Relaxed structures: R-3c AlF3(01-12) on R-3c Ga2O3(10-11)

2 cells of AlF3(01-12) on 2 of Ga2O3(10-11), with [01-1-1] along [1-210]; the film is strained by −0.2% and −2.0% in the plane and −0.4% along its normal. The learned potential PET-MAD placed the film on the substrate, for up to three pairs of terminations. DFT then relaxed up to 6 Å on each side of the interface, with the rest of the substrate held and the rest of the film rigid, and the same atoms of each slab alone.

The interface (24 Al, 72 F, 36 Ga and 54 O atoms), relaxed in r2SCAN+rVV10:
186
Lattice="4.9855 0 0 0 9.3991 0 0 0 53.76" pbc="T T F"
O 1.039 4.528 7.194
O 3.531 9.228 7.194
Ga 2.547 3.928 7.937
Ga 0.054 8.627 7.937
O 3.785 2.564 8.045
O 1.293 7.264 8.045
Ga 2.792 0.969 8.401
Ga 0.299 5.668 8.401
O 0.962 0.725 8.684
O 3.454 5.424 8.684
O 1.707 3.15 9.5
O 4.2 7.849 9.5
Ga 0.027 2.318 9.599
Ga 2.52 7.018 9.599
O 3.581 0.952 10.164
O 1.088 5.652 10.164
Ga 2.489 4.293 10.748
Ga 4.981 8.993 10.748
O 4.247 3.575 10.94
O 1.755 8.275 10.94
O 0.776 1.322 11.406
O 3.269 6.022 11.406
Ga 2.5 0.604 11.762
Ga 0.008 5.304 11.762
O 1.485 3.942 12.283
O 3.978 8.642 12.283
Ga 0 2.582 12.656
Ga 2.493 7.282 12.656
O 3.249 1.837 13.032
O 0.756 6.537 13.032
O 4.229 4.328 13.471
O 1.736 9.028 13.471
Ga 2.493 3.583 13.846
Ga 0 8.283 13.846
O 0.98 2.238 14.279
O 3.473 6.938 14.279
Ga 2.493 0.894 14.712
Ga 0 5.593 14.712
O 4.229 0.149 15.087
O 1.736 4.848 15.087
O 3.249 2.64 15.526
O 0.756 7.339 15.526
Ga 0 1.895 15.901
Ga 2.493 6.594 15.901
O 1.513 0.55 16.334
O 4.005 5.249 16.334
Ga 2.493 3.905 16.767
Ga 0 8.604 16.767
O 0.756 3.159 17.142
O 3.249 7.859 17.142
O 4.229 0.951 17.581
O 1.736 5.65 17.581
Ga 2.493 0.206 17.956
Ga 0 4.905 17.956
O 3.473 3.561 18.389
O 0.98 8.26 18.389
Ga 0 2.216 18.822
Ga 2.493 6.915 18.822
O 1.736 1.471 19.197
O 4.229 6.17 19.197
O 0.756 3.962 19.636
O 3.249 8.661 19.636
Ga 2.489 3.205 20.001
Ga 4.98 7.913 20.006
O 4.008 1.851 20.406
O 1.488 6.566 20.43
Ga 2.508 0.506 20.901
Ga 4.984 5.207 20.885
O 3.269 4.471 21.242
O 0.78 9.139 21.238
O 1.772 2.25 21.665
O 4.19 6.96 21.729
Ga 0.035 1.492 21.951
Ga 2.462 6.218 22.007
O 3.538 0.219 22.529
O 1.072 4.834 22.473
Ga 2.578 3.5 22.95
Ga 4.944 8.216 23.034
O 4.223 2.662 23.232
O 1.521 7.19 23.39
O 0.961 0.511 23.657
O 3.489 5.163 23.824
Ga 0.308 4.762 24.217
Ga 2.742 0.246 24.356
O 1.437 3.197 24.497
O 3.712 8.07 24.564
Ga 0.209 1.867 24.703
Ga 2.594 6.527 24.84
O 3.719 1.414 25.642
O 1.256 5.498 25.699
F 1.409 0.309 25.956
F 3.836 6.106 26.172
F 4.765 3.564 26.95
F 2.257 3.179 27.084
F 2.252 7.756 27.212
F 4.736 8.257 27.248
Al 3.663 2.123 27.432
Al 1.229 4.63 27.434
Al 1.213 9.197 27.641
Al 3.74 6.852 27.747
F 0.198 1.26 27.891
F 2.682 0.74 28.014
F 2.675 5.455 28.115
F 0.228 5.951 28.13
F 3.591 2.688 29.194
F 1.03 3.979 29.206
F 1.089 8.661 29.325
F 3.563 7.49 29.368
F 4.44 0.723 30.611
F 1.941 1.258 30.61
F 4.425 5.444 30.617
F 1.931 5.982 30.627
Al 3.442 2.177 30.947
Al 0.943 4.517 30.941
Al 3.437 6.879 31.044
Al 0.951 9.22 31.029
F 4.932 3.082 31.348
F 2.444 3.614 31.33
F 4.953 7.774 31.422
F 2.447 8.322 31.436
F 0.834 0.34 32.721
F 3.314 1.653 32.719
F 0.834 5.039 32.721
F 3.314 6.352 32.719
F 1.711 3.082 34.075
F 4.211 3.612 34.062
F 1.711 7.781 34.075
F 4.211 8.312 34.062
Al 3.215 2.174 34.441
Al 0.722 4.524 34.443
Al 3.215 6.873 34.441
Al 0.722 9.224 34.443
F 2.22 0.734 34.821
F 4.717 1.268 34.812
F 2.22 5.433 34.821
F 4.717 5.967 34.812
F 3.129 2.69 36.166
F 0.624 4.002 36.164
F 3.129 7.389 36.166
F 0.624 8.702 36.164
F 4.007 0.732 37.52
F 1.521 1.263 37.507
F 4.007 5.431 37.52
F 1.521 5.962 37.507
Al 3.018 2.175 37.888
Al 0.525 4.524 37.887
Al 3.018 6.874 37.888
Al 0.525 9.223 37.887
F 4.516 3.084 38.266
F 2.027 3.617 38.257
F 4.516 7.783 38.266
F 2.027 8.317 38.257
F 0.439 0.34 39.611
F 2.92 1.653 39.609
F 0.439 5.039 39.611
F 2.92 6.352 39.609
F 1.317 3.082 40.965
F 3.816 3.612 40.952
F 1.317 7.781 40.965
F 3.816 8.312 40.952
Al 0.326 4.531 41.3
Al 0.326 9.23 41.3
Al 2.814 2.183 41.38
Al 2.814 6.883 41.38
F 1.819 0.731 41.732
F 4.317 1.263 41.73
F 1.819 5.431 41.732
F 4.317 5.962 41.73
F 0.203 3.944 42.991
F 0.203 8.643 42.991
F 2.704 2.681 43.13
F 2.704 7.381 43.13
F 1.067 1.282 44.437
F 1.067 5.981 44.437
F 3.664 0.81 44.472
F 3.664 5.51 44.472
Al 0.113 4.513 44.626
Al 0.113 9.212 44.626
Al 2.583 2.204 44.976
Al 2.583 6.904 44.976
F 1.538 3.686 45.214
F 1.538 8.386 45.214
F 4.076 3.235 45.265
F 4.076 7.935 45.265
F 2.45 1.645 46.545
F 2.45 6.344 46.545

The strained slab of R-3c AlF3(01-12) alone (24 Al and 72 F atoms), relaxed in r2SCAN+rVV10:
96
Lattice="4.9855 0 0 0 9.3991 0 0 0 34.56" pbc="T T F"
F 1.306 0.386 6.919
F 1.305 5.085 6.92
F 2.234 3.04 8.237
F 4.682 3.481 8.191
F 2.238 7.742 8.237
F 4.679 8.186 8.189
Al 1.187 4.518 8.479
Al 1.187 9.217 8.478
Al 3.656 2.205 8.818
Al 3.658 6.907 8.818
F 2.701 0.741 9.013
F 0.1 1.206 8.995
F 2.698 5.447 9.014
F 0.105 5.91 8.995
F 1.07 4.03 10.318
F 1.069 8.733 10.316
F 3.561 2.776 10.452
F 3.56 7.476 10.453
F 4.435 0.757 11.715
F 1.95 1.286 11.715
F 4.438 5.457 11.717
F 1.949 5.987 11.715
Al 3.442 2.19 12.145
Al 0.954 4.534 12.062
Al 3.443 6.89 12.146
Al 0.952 9.234 12.062
F 4.953 3.094 12.494
F 2.447 3.636 12.496
F 4.955 7.791 12.494
F 2.445 8.335 12.497
F 0.832 0.338 13.832
F 3.313 1.651 13.829
F 0.832 5.038 13.832
F 3.313 6.35 13.829
F 1.71 3.08 15.185
F 4.209 3.611 15.172
F 1.71 7.78 15.185
F 4.209 8.31 15.172
Al 3.213 2.172 15.552
Al 0.721 4.522 15.553
Al 3.213 6.872 15.552
Al 0.721 9.222 15.553
F 2.219 0.732 15.932
F 4.715 1.266 15.922
F 2.219 5.432 15.932
F 4.715 5.965 15.922
F 3.128 2.688 17.277
F 0.623 4.001 17.274
F 3.128 7.387 17.277
F 0.623 8.7 17.274
F 4.005 0.73 18.63
F 1.519 1.261 18.618
F 4.005 5.43 18.63
F 1.519 5.96 18.618
Al 3.016 2.173 18.998
Al 0.523 4.522 18.997
Al 3.016 6.872 18.998
Al 0.523 9.222 18.997
F 4.514 3.082 19.377
F 2.026 3.616 19.367
F 4.514 7.782 19.377
F 2.026 8.315 19.367
F 0.438 0.338 20.722
F 2.918 1.651 20.719
F 0.438 5.038 20.722
F 2.918 6.35 20.719
F 1.315 3.08 22.075
F 3.815 3.611 22.063
F 1.315 7.78 22.075
F 3.815 8.31 22.063
Al 0.325 4.529 22.411
Al 0.325 9.229 22.411
Al 2.813 2.182 22.49
Al 2.813 6.881 22.49
F 1.817 0.729 22.842
F 4.316 1.261 22.84
F 1.817 5.429 22.842
F 4.316 5.961 22.84
F 0.202 3.942 24.102
F 0.202 8.641 24.102
F 2.702 2.679 24.241
F 2.702 7.379 24.241
F 1.065 1.28 25.547
F 1.065 5.98 25.547
F 3.663 0.808 25.583
F 3.663 5.508 25.583
Al 0.112 4.511 25.736
Al 0.112 9.21 25.736
Al 2.581 2.203 26.087
Al 2.581 6.902 26.087
F 1.536 3.684 26.325
F 1.536 8.384 26.325
F 4.074 3.233 26.375
F 4.074 7.933 26.375
F 2.448 1.643 27.655
F 2.448 6.343 27.655
